Relaxed structures from a DFT study of CH3F adsorbed on bare Ge(100), with buckled dimers (p(2×2))

They can include metastable forms and reference structures, such as a clean host or a free molecule. Learned potentials proposed many of the starting structures, and made any amorphous part.

A slab (CFGe56H19), relaxed in r2SCAN+rVV10 with the first 32 atoms held:
77
Lattice="11.3135 0 0 0 11.3135 0 0 0 27" pbc="T T F"
H 3.683 0.842 5.007
H 9.322 0.855 5
H 4.815 1.974 5.007
H 10.459 1.992 5
H 0.855 3.665 5
H 6.498 3.683 5.007
H 1.992 4.802 5
H 7.63 4.815 5.007
H 3.665 6.511 5
H 9.34 6.498 5.007
H 4.802 7.649 5
H 10.472 7.63 5.007
H 0.842 9.34 5.007
H 6.511 9.322 5
H 1.974 10.472 5.007
H 7.649 10.459 5
Ge 2.828 0 5.938
Ge 8.485 0 5.938
Ge 0 2.828 5.938
Ge 5.657 2.828 5.938
Ge 2.828 5.657 5.938
Ge 8.485 5.657 5.938
Ge 0 8.485 5.938
Ge 5.657 8.485 5.938
Ge 1.414 1.414 7.353
Ge 7.071 1.414 7.353
Ge 4.243 4.243 7.353
Ge 9.899 4.243 7.353
Ge 1.414 7.071 7.353
Ge 7.071 7.071 7.353
Ge 4.243 9.899 7.353
Ge 9.899 9.899 7.353
Ge 11.305 0.008 8.761
Ge 8.53 2.783 8.759
Ge 2.784 2.874 8.76
Ge 0.011 5.65 8.759
Ge 5.649 5.665 8.762
Ge 2.873 8.44 8.76
Ge 8.439 8.53 8.76
Ge 5.664 11.303 8.759
Ge 4.222 1.436 10.077
Ge 7.095 4.219 10.08
Ge 9.88 7.093 10.077
Ge 1.438 9.877 10.081
Ge 9.92 1.393 10.263
Ge 1.394 4.268 10.263
Ge 4.263 7.05 10.264
Ge 7.045 9.92 10.263
Ge 2.825 0.005 11.467
Ge 5.648 2.83 11.46
Ge 8.486 5.666 11.459
Ge 11.31 8.49 11.467
Ge 8.475 0.006 11.718
Ge 11.308 2.839 11.717
Ge 2.83 5.659 11.725
Ge 5.655 8.484 11.725
Ge 4.224 4.085 13.044
Ge 7.23 7.088 13.041
Ge 1.565 1.461 13.055
Ge 7.1 1.577 13.056
Ge 9.736 4.213 13.056
Ge 1.436 7.225 13.061
Ge 9.852 9.748 13.055
Ge 4.088 9.877 13.061
Ge 4.96 0.707 13.839
Ge 10.606 6.353 13.839
Ge 0.669 10.644 13.832
Ge 6.346 4.968 13.912
Ge 3.271 2.398 14.667
Ge 8.058 3.256 14.689
Ge 8.914 8.041 14.666
Ge 2.354 8.96 14.652
H 3.806 6.275 15.566
H 5.088 7.535 15.559
F 5.682 5.651 16.054
C 4.685 6.666 16.076
H 4.479 6.882 17.121

A slab (CFGe56H19), relaxed in r2SCAN+rVV10 with the first 32 atoms held:
77
Lattice="11.3135 0 0 0 11.3135 0 0 0 27" pbc="T T F"
H 3.683 0.842 5.007
H 9.322 0.855 5
H 4.815 1.974 5.007
H 10.459 1.992 5
H 0.855 3.665 5
H 6.498 3.683 5.007
H 1.992 4.802 5
H 7.63 4.815 5.007
H 3.665 6.511 5
H 9.34 6.498 5.007
H 4.802 7.649 5
H 10.472 7.63 5.007
H 0.842 9.34 5.007
H 6.511 9.322 5
H 1.974 10.472 5.007
H 7.649 10.459 5
Ge 2.828 0 5.938
Ge 8.485 0 5.938
Ge 0 2.828 5.938
Ge 5.657 2.828 5.938
Ge 2.828 5.657 5.938
Ge 8.485 5.657 5.938
Ge 0 8.485 5.938
Ge 5.657 8.485 5.938
Ge 1.414 1.414 7.353
Ge 7.071 1.414 7.353
Ge 4.243 4.243 7.353
Ge 9.899 4.243 7.353
Ge 1.414 7.071 7.353
Ge 7.071 7.071 7.353
Ge 4.243 9.899 7.353
Ge 9.899 9.899 7.353
Ge 11.305 0.009 8.761
Ge 8.53 2.784 8.759
Ge 2.783 2.874 8.76
Ge 0.01 5.65 8.759
Ge 5.649 5.665 8.762
Ge 2.873 8.44 8.76
Ge 8.439 8.53 8.76
Ge 5.663 11.303 8.759
Ge 4.221 1.435 10.077
Ge 7.095 4.219 10.08
Ge 9.878 7.092 10.077
Ge 1.437 9.876 10.081
Ge 9.92 1.393 10.263
Ge 1.393 4.268 10.263
Ge 4.263 7.05 10.264
Ge 7.045 9.92 10.263
Ge 2.824 0.004 11.467
Ge 5.648 2.829 11.459
Ge 8.485 5.665 11.46
Ge 11.309 8.489 11.466
Ge 8.475 0.006 11.717
Ge 11.308 2.839 11.717
Ge 2.829 5.659 11.725
Ge 5.654 8.484 11.725
Ge 4.225 4.085 13.043
Ge 7.23 7.089 13.043
Ge 1.565 1.462 13.056
Ge 7.099 1.577 13.056
Ge 9.736 4.212 13.057
Ge 1.435 7.225 13.06
Ge 9.853 9.749 13.055
Ge 4.087 9.876 13.062
Ge 4.959 0.707 13.839
Ge 10.605 6.353 13.839
Ge 0.67 10.645 13.832
Ge 6.346 4.968 13.912
Ge 3.272 2.4 14.667
Ge 8.057 3.254 14.689
Ge 8.915 8.043 14.667
Ge 2.352 8.959 14.652
H 5.043 7.506 15.526
H 3.778 6.231 15.601
F 5.674 5.643 16.053
C 4.665 6.646 16.076
H 4.485 6.888 17.12

A slab (CFGe56H19), relaxed in r2SCAN+rVV10 with the first 32 atoms held:
77
Lattice="11.3135 0 0 0 11.3135 0 0 0 27" pbc="T T F"
H 3.683 0.842 5.007
H 9.322 0.855 5
H 4.815 1.974 5.007
H 10.459 1.992 5
H 0.855 3.665 5
H 6.498 3.683 5.007
H 1.992 4.802 5
H 7.63 4.815 5.007
H 3.665 6.511 5
H 9.34 6.498 5.007
H 4.802 7.649 5
H 10.472 7.63 5.007
H 0.842 9.34 5.007
H 6.511 9.322 5
H 1.974 10.472 5.007
H 7.649 10.459 5
Ge 2.828 0 5.938
Ge 8.485 0 5.938
Ge 0 2.828 5.938
Ge 5.657 2.828 5.938
Ge 2.828 5.657 5.938
Ge 8.485 5.657 5.938
Ge 0 8.485 5.938
Ge 5.657 8.485 5.938
Ge 1.414 1.414 7.353
Ge 7.071 1.414 7.353
Ge 4.243 4.243 7.353
Ge 9.899 4.243 7.353
Ge 1.414 7.071 7.353
Ge 7.071 7.071 7.353
Ge 4.243 9.899 7.353
Ge 9.899 9.899 7.353
Ge 11.303 0.007 8.758
Ge 8.53 2.783 8.76
Ge 2.783 2.874 8.759
Ge 0.009 5.648 8.761
Ge 5.65 5.667 8.759
Ge 2.874 8.44 8.76
Ge 8.44 8.53 8.76
Ge 5.665 11.305 8.762
Ge 4.219 1.439 10.079
Ge 7.093 4.222 10.077
Ge 9.877 7.095 10.082
Ge 1.436 9.879 10.076
Ge 9.92 1.388 10.263
Ge 1.393 4.263 10.263
Ge 4.268 7.05 10.263
Ge 7.05 9.92 10.264
Ge 5.666 2.828 11.46
Ge 8.49 5.653 11.467
Ge 0.005 8.483 11.467
Ge 2.83 11.306 11.459
Ge 0.005 2.817 11.717
Ge 2.838 5.651 11.717
Ge 5.658 8.486 11.725
Ge 8.483 11.311 11.725
Ge 7.087 1.571 13.043
Ge 4.083 9.88 13.043
Ge 1.576 1.442 13.056
Ge 4.212 4.079 13.057
Ge 9.747 4.193 13.056
Ge 7.224 7.091 13.061
Ge 1.459 7.221 13.055
Ge 9.876 9.744 13.062
Ge 6.352 4.948 13.839
Ge 10.642 6.324 13.831
Ge 0.706 10.615 13.838
Ge 4.966 0.687 13.913
Ge 3.254 2.4 14.689
Ge 8.04 3.256 14.667
Ge 8.959 8.009 14.652
Ge 2.397 8.927 14.666
H 6.262 9.466 15.505
H 7.535 10.73 15.614
F 5.639 0.011 16.053
C 6.64 10.314 16.073
H 6.806 10.055 17.115
